Relaxed structures: Pna21 ZnGeN2(010) on R-3c LaAlO3(01-12)

1 cell of ZnGeN2(010) on 1 of LaAlO3(01-12), with [001] along [01-1-1]; the film is strained by +3.0% and −1.7% in the plane and −0.1% along its normal. The learned potential PET-MAD placed the film on the substrate, for up to three pairs of terminations. DFT then relaxed up to 6 Å on each side of the interface, with the rest of the substrate held and the rest of the film rigid, and the same atoms of each slab alone.

The interface (10 Al, 12 Ge, 10 La, 24 N, 30 O and 12 Zn atoms), relaxed in r2SCAN+rVV10:
98
Lattice="5.3394 0 0 0 5.3496 0 0 0 51.84" pbc="T T F"
O 5.307 0.325 6.625
La 5.307 2.429 6.898
O 1.272 3.896 8.418
O 3.967 3.921 8.408
Al 5.299 5.266 8.418
O 1.316 1.389 8.659
O 3.975 1.41 8.661
Al 2.634 2.71 8.742
La 2.624 0.03 10.358
O 5.309 5.194 10.389
La 5.296 2.684 10.483
O 2.642 2.849 10.511
O 3.899 1.262 12.231
O 1.229 1.413 12.231
Al 5.309 0 12.337
Al 2.639 2.675 12.337
O 4.049 3.937 12.443
O 1.38 4.087 12.443
La 2.644 0 14.226
O 5.314 0.15 14.226
O 2.644 2.524 14.226
La 5.314 2.675 14.226
O 1.239 3.937 16.01
O 3.909 4.087 16.01
Al 5.319 0 16.116
Al 2.649 2.675 16.116
O 1.39 1.262 16.222
O 4.06 1.413 16.222
La 2.654 0 18.006
La 5.324 2.675 18.006
O 2.654 2.825 18.006
O 5.324 5.199 18.006
O 3.919 1.262 19.789
O 1.249 1.413 19.789
Al 5.327 0.001 19.906
Al 2.66 2.676 19.872
O 4.066 3.946 19.995
O 1.395 4.091 20.016
O 2.671 2.521 21.725
La 0.001 2.673 21.744
O 5.319 0.144 21.835
La 2.672 5.337 21.882
Al 2.665 2.659 23.495
O 1.32 3.956 23.572
O 3.978 3.985 23.588
Al 0.001 0.019 23.777
O 1.326 1.411 23.774
O 4.006 1.415 23.805
La 5.336 2.729 25.326
O 0.103 5.088 25.689
Ge 5.158 0.197 27.437
N 0.48 1.901 27.464
N 3.334 0.027 27.558
Zn 2.375 1.713 27.736
N 0.661 4.66 28.868
Ge 2.541 4.597 29.022
Zn 5.192 2.822 29.091
N 3.142 2.85 29.179
Zn 5.202 0.103 30.611
N 3.119 0.161 30.568
Ge 2.536 1.919 30.697
N 0.657 1.984 30.768
N 3.328 2.69 32.176
Ge 5.208 2.747 32.259
N 0.458 4.503 32.348
Zn 2.527 4.568 32.266
N 0.457 1.828 33.762
Ge 5.204 0.07 33.861
Zn 2.531 1.893 33.854
N 3.32 0.014 33.952
N 0.651 4.664 35.366
Zn 5.199 2.786 35.465
Ge 2.536 4.61 35.458
N 3.127 2.852 35.557
N 3.128 0.176 36.971
Zn 5.2 0.111 37.061
Ge 2.536 1.934 37.07
N 0.652 1.99 37.159
N 3.321 2.69 38.576
Ge 5.205 2.745 38.664
Zn 2.531 4.568 38.672
N 0.458 4.503 38.764
N 0.457 1.828 40.178
Ge 5.204 0.07 40.276
Zn 2.531 1.893 40.27
N 3.32 0.014 40.367
Zn 5.191 2.79 41.84
N 0.644 4.67 41.787
Ge 2.528 4.61 41.862
N 3.117 2.846 41.961
N 3.121 0.175 43.391
Zn 5.184 0.147 43.537
Ge 2.549 1.926 43.496
N 0.662 1.971 43.591
Ge 5.106 3.036 44.789
N 3.345 2.747 44.943
Zn 2.353 4.445 44.931
N 0.48 4.573 45.23

The strained slab of Pna21 ZnGeN2(010) alone (12 Ge, 24 N and 12 Zn atoms), relaxed in r2SCAN+rVV10:
48
Lattice="5.3394 0 0 0 5.3496 0 0 0 32" pbc="T T F"
N 0.477 1.906 7.032
N 3.348 0.076 7.328
Zn 2.357 1.781 7.33
Ge 5.112 0.358 7.463
Zn 5.189 2.817 8.725
N 0.664 4.644 8.682
Ge 2.551 4.6 8.77
N 3.133 2.85 8.879
N 3.123 0.168 10.31
Zn 5.196 0.111 10.413
Ge 2.535 1.929 10.402
N 0.652 1.992 10.477
N 3.325 2.687 11.9
Ge 5.208 2.741 11.981
Zn 2.53 4.566 12.002
N 0.461 4.5 12.084
N 0.46 1.825 13.498
Ge 5.207 0.067 13.597
Zn 2.534 1.89 13.59
N 3.323 0.011 13.688
N 0.654 4.661 15.102
Zn 5.202 2.783 15.202
Ge 2.538 4.607 15.194
N 3.13 2.848 15.293
N 3.131 0.173 16.707
Zn 5.203 0.108 16.797
Ge 2.539 1.931 16.806
N 0.654 1.987 16.895
N 3.323 2.687 18.312
Ge 5.208 2.741 18.401
Zn 2.534 4.565 18.408
N 0.461 4.5 18.5
N 0.46 1.825 19.914
Ge 5.207 0.067 20.013
Zn 2.534 1.89 20.006
N 3.323 0.011 20.104
N 0.647 4.667 21.523
Zn 5.194 2.787 21.577
Ge 2.531 4.607 21.599
N 3.12 2.843 21.697
N 3.124 0.172 23.127
Ge 2.552 1.922 23.232
Zn 5.187 0.144 23.274
N 0.665 1.968 23.327
Ge 5.109 3.033 24.525
N 3.347 2.744 24.679
Zn 2.356 4.442 24.667
N 0.483 4.57 24.966

The interface (10 Al, 12 Ge, 10 La, 24 N, 30 O and 12 Zn atoms), relaxed in r2SCAN+rVV10:
98
Lattice="5.3394 0 0 0 5.3496 0 0 0 51.84" pbc="T T F"
O 5.307 0.325 6.679
La 5.307 2.429 6.951
O 1.272 3.896 8.471
O 3.967 3.921 8.462
Al 5.299 5.266 8.471
O 1.316 1.389 8.712
O 3.975 1.41 8.715
Al 2.634 2.71 8.796
La 2.624 0.03 10.411
O 5.309 5.194 10.442
La 5.296 2.684 10.536
O 2.642 2.849 10.564
O 3.899 1.262 12.284
O 1.229 1.413 12.284
Al 5.309 0 12.39
Al 2.639 2.675 12.39
O 4.049 3.937 12.496
O 1.38 4.087 12.496
La 2.644 0 14.28
O 5.314 0.15 14.28
O 2.644 2.524 14.28
La 5.314 2.675 14.28
O 1.239 3.937 16.063
O 3.909 4.087 16.063
Al 5.319 0 16.169
Al 2.649 2.675 16.169
O 1.39 1.262 16.276
O 4.06 1.413 16.276
La 2.654 0 18.059
La 5.324 2.675 18.059
O 2.654 2.825 18.059
O 5.324 5.199 18.059
O 3.919 1.262 19.842
O 1.249 1.413 19.842
Al 2.659 2.675 19.927
Al 5.328 0.001 19.959
O 4.064 3.945 20.057
O 1.396 4.092 20.069
O 2.658 2.514 21.782
La 0 2.67 21.796
O 5.326 0.145 21.891
La 2.67 5.333 21.934
Al 2.663 2.658 23.555
O 1.326 3.959 23.632
O 3.992 3.967 23.637
Al 5.334 0.011 23.832
O 4.016 1.425 23.845
O 1.327 1.407 23.857
La 5.33 2.718 25.374
O 5.274 5.086 25.727
N 2.343 5.222 27.3
Ge 0.568 0.066 27.409
N 5.153 1.763 27.617
Zn 3.195 1.491 27.743
N 5.172 4.435 28.859
Zn 3.109 4.454 28.958
Ge 0.434 2.701 29.08
N 2.315 2.606 29.165
Zn 0.435 0.038 30.615
N 4.985 1.93 30.576
N 2.515 0.089 30.733
Ge 3.102 1.849 30.677
N 2.506 2.78 32.167
Ge 3.105 4.536 32.247
Zn 0.442 2.718 32.253
N 4.989 4.597 32.334
N 2.319 5.297 33.748
Ge 0.434 0.002 33.84
Zn 3.11 1.826 33.848
N 5.182 1.76 33.939
N 5.181 4.435 35.353
Zn 3.109 4.501 35.444
N 2.318 2.622 35.541
Ge 0.434 2.677 35.453
Ge 3.104 1.867 37.047
N 4.989 1.921 36.958
Zn 0.438 0.044 37.055
N 2.512 0.109 37.147
N 2.513 2.784 38.56
Zn 0.438 2.719 38.652
Ge 3.105 4.541 38.659
N 4.989 4.597 38.75
N 2.319 5.297 40.164
Ge 0.434 0.002 40.256
Zn 3.11 1.826 40.264
N 5.182 1.76 40.355
N 5.191 4.444 41.777
Zn 3.121 4.484 41.817
Ge 0.439 2.682 41.854
N 2.325 2.608 41.954
N 4.997 1.932 43.375
Zn 0.448 0.082 43.54
Ge 3.116 1.852 43.473
N 2.493 0.115 43.588
Ge 3.334 4.372 44.798
Zn 0.576 2.951 44.883
N 2.495 2.784 44.955
N 5.011 4.612 45.186

The strained slab of Pna21 ZnGeN2(010) alone (12 Ge, 24 N and 12 Zn atoms), relaxed in r2SCAN+rVV10:
48
Lattice="5.3394 0 0 0 5.3496 0 0 0 32" pbc="T T F"
N 2.346 5.274 7.071
N 5.161 1.748 7.304
Ge 0.66 0.155 7.439
Zn 3.235 1.599 7.359
Zn 3.118 4.449 8.704
N 5.163 4.418 8.671
Ge 0.443 2.68 8.777
N 2.322 2.605 8.887
N 4.992 1.924 10.303
Zn 0.445 0.047 10.424
Ge 3.107 1.846 10.395
N 2.515 0.085 10.476
N 2.51 2.767 11.903
Zn 0.442 2.704 11.989
Ge 3.1 4.525 11.99
N 4.986 4.584 12.082
N 2.316 5.284 13.496
Zn 3.107 1.812 13.596
Ge 0.431 5.338 13.588
N 5.179 1.747 13.688
N 5.178 4.422 15.102
Ge 0.43 2.664 15.201
Zn 3.106 4.488 15.192
N 2.315 2.609 15.29
N 4.985 1.908 16.707
Zn 0.435 0.031 16.803
Ge 3.101 1.854 16.795
N 2.509 0.095 16.895
N 2.509 2.77 18.309
Zn 0.435 2.705 18.401
Ge 3.102 4.528 18.407
N 4.986 4.584 18.498
N 2.316 5.284 19.912
Zn 3.107 1.812 20.012
Ge 0.431 5.338 20.004
N 5.179 1.747 20.103
N 5.187 4.431 21.526
Ge 0.436 2.668 21.603
Zn 3.118 4.471 21.566
N 2.322 2.595 21.702
N 4.994 1.918 23.123
Ge 3.113 1.839 23.221
Zn 0.445 0.069 23.289
N 2.49 0.102 23.337
Ge 3.331 4.359 24.546
Zn 0.572 2.938 24.631
N 2.492 2.77 24.703
N 5.008 4.599 24.934
